Relaxed structures: In0.875Ga0.125As/Al0.5Ga0.5As0.5Sb0.5 on In0.375Al0.625As(110)

Each layer is strained to the substrate's lattice, and an alloy is one quasirandom cell.

Bulk Al0.5Ga0.5As0.5Sb0.5, strained in its (110) plane (8 Al, 8 As, 8 Ga and 8 Sb atoms), relaxed in r2SCAN+rVV10:
32
Lattice="8.235 0 0 0 11.646 0 0 0 8.409" pbc="T T T"
Al 8.134 0.11 1.05
Al 4.11 5.827 1.046
Sb 2.009 4.288 1.091
Sb 6.214 4.293 1.076
Sb 2.041 10.225 1.073
As 6.22 10.24 1.082
Ga 4.228 0.003 1.157
Al 8.227 5.956 1.185
As 4.159 1.381 3.194
As 8.202 1.384 3.186
Al 2.063 2.681 3.169
Sb 4.14 7.324 3.192
As 8.187 7.348 3.201
Al 6.272 8.872 3.164
Al 6.183 2.8 3.261
Ga 1.955 8.753 3.261
Al 8.128 5.842 5.141
Ga 8.226 0 5.249
Sb 2.037 4.31 5.225
As 6.223 4.305 5.205
As 2.027 10.241 5.213
As 6.203 10.236 5.236
Ga 4.12 11.561 5.169
Ga 4.233 5.728 5.251
Al 6.291 2.918 7.228
Ga 2.058 8.857 7.232
Sb 4.136 1.402 7.337
As 8.192 1.385 7.317
Sb 4.153 7.331 7.311
Sb 8.207 7.325 7.332
Ga 1.938 2.812 7.352
Ga 6.185 8.951 7.359

A superlattice of the two layers (16 Al, 48 As, 20 Ga, 28 In and 16 Sb atoms), relaxed in r2SCAN:
128
Lattice="8.235 0 0 0 11.646 0 0 0 34.3596" pbc="T T T"
In 8.231 0.036 1.011
As 6.196 4.189 1.024
As 2.047 10.107 0.975
As 6.191 10.103 1.038
As 2.044 4.174 1.099
In 4.117 5.736 1.102
In 0.005 5.783 1.165
In 4.122 11.628 1.19
In 2.076 8.743 3.216
As 0.002 1.302 3.296
In 6.164 2.825 3.27
As 0.005 7.211 3.342
As 4.115 7.162 3.278
In 6.16 8.734 3.293
In 2.08 2.83 3.359
As 4.129 1.236 3.493
As 6.178 4.267 5.446
As 2.155 10.144 5.442
As 2.061 4.313 5.513
In 4.14 5.839 5.517
In 8.215 5.836 5.548
In 8.212 11.554 5.505
As 6.08 10.06 5.598
Ga 4.137 11.54 5.562
As 4.115 1.253 7.612
In 6.153 2.842 7.624
In 2.073 8.727 7.641
As 0.003 1.339 7.679
In 2.083 2.852 7.662
As 4.213 7.264 7.701
As 8.139 7.291 7.714
Ga 6.16 8.712 7.685
As 6.166 4.218 9.848
As 6.173 10 9.793
As 2.068 4.255 9.865
In 4.136 5.803 9.868
In 8.215 5.803 9.893
As 2.059 10.088 9.86
In 4.142 11.594 9.901
In 8.208 11.59 9.877
As 8.23 1.317 12.101
In 2.087 2.845 12.08
In 6.156 2.841 12.062
As 0 7.19 12.122
As 4.117 7.164 12.085
In 2.074 8.725 12.069
In 6.161 8.724 12.1
As 4.133 1.234 12.218
As 6.178 4.264 14.235
As 2.152 10.171 14.24
As 2.059 4.294 14.259
In 4.141 5.831 14.319
Ga 4.142 11.557 14.327
In 8.209 11.575 14.322
In 8.214 5.833 14.354
As 6.083 10.083 14.376
As 4.13 1.221 16.423
In 2.076 2.811 16.386
In 6.155 2.838 16.391
In 2.075 8.759 16.426
As 8.22 1.305 16.537
As 4.231 7.307 16.487
As 8.126 7.338 16.515
Ga 6.165 8.805 16.5
Al 4.132 5.978 18.516
Ga 4.231 0.039 18.598
Al 8.109 0.094 18.645
Sb 2.034 4.452 18.61
Al 8.205 6.065 18.609
As 6.196 10.22 18.585
Sb 6.187 4.412 18.677
Sb 2.041 10.291 18.729
As 4.161 1.456 20.641
Al 2.06 2.768 20.649
As 8.192 1.463 20.715
Sb 4.141 7.396 20.721
As 8.181 7.406 20.684
Al 6.267 8.934 20.71
Al 6.175 2.878 20.815
Ga 1.953 8.799 20.868
Al 8.126 5.904 22.63
Ga 4.116 0.001 22.651
Sb 2.031 4.362 22.741
Ga 8.229 0.089 22.786
As 6.223 4.368 22.764
Ga 4.227 5.78 22.762
As 2.025 10.321 22.781
As 6.205 10.326 22.755
Sb 4.135 1.476 24.839
Al 6.29 2.992 24.787
Sb 4.151 7.397 24.82
Sb 8.208 7.393 24.824
Ga 2.059 8.93 24.791
As 8.193 1.466 24.855
Ga 1.939 2.891 24.889
Ga 6.184 9.019 24.867
Al 8.131 0.178 26.979
Sb 2.013 4.365 27.043
Sb 6.212 4.37 27.043
Al 4.112 5.906 26.975
Sb 2.04 10.298 27.036
As 6.218 10.308 27.001
Ga 4.228 0.075 27.073
Al 8.229 6.031 27.094
As 4.161 1.45 29.115
As 8.199 1.459 29.102
Al 2.063 2.747 29.125
Sb 4.145 7.402 29.122
As 8.186 7.425 29.106
Al 6.274 8.952 29.088
Al 6.182 2.871 29.228
Ga 1.957 8.826 29.222
Al 8.126 5.904 31.028
Ga 4.12 11.629 31.091
Ga 8.232 0.086 31.161
Sb 2.031 4.382 31.186
As 6.225 4.369 31.186
Ga 4.229 5.782 31.161
As 2.025 10.31 31.184
As 6.211 10.309 31.166
Sb 4.131 1.51 33.23
As 8.214 1.515 33.189
Al 6.284 3.007 33.245
Sb 4.137 7.367 33.222
Sb 8.221 7.359 33.216
Ga 2.057 8.907 33.205
Ga 6.183 8.941 33.241
Ga 1.956 2.927 33.357
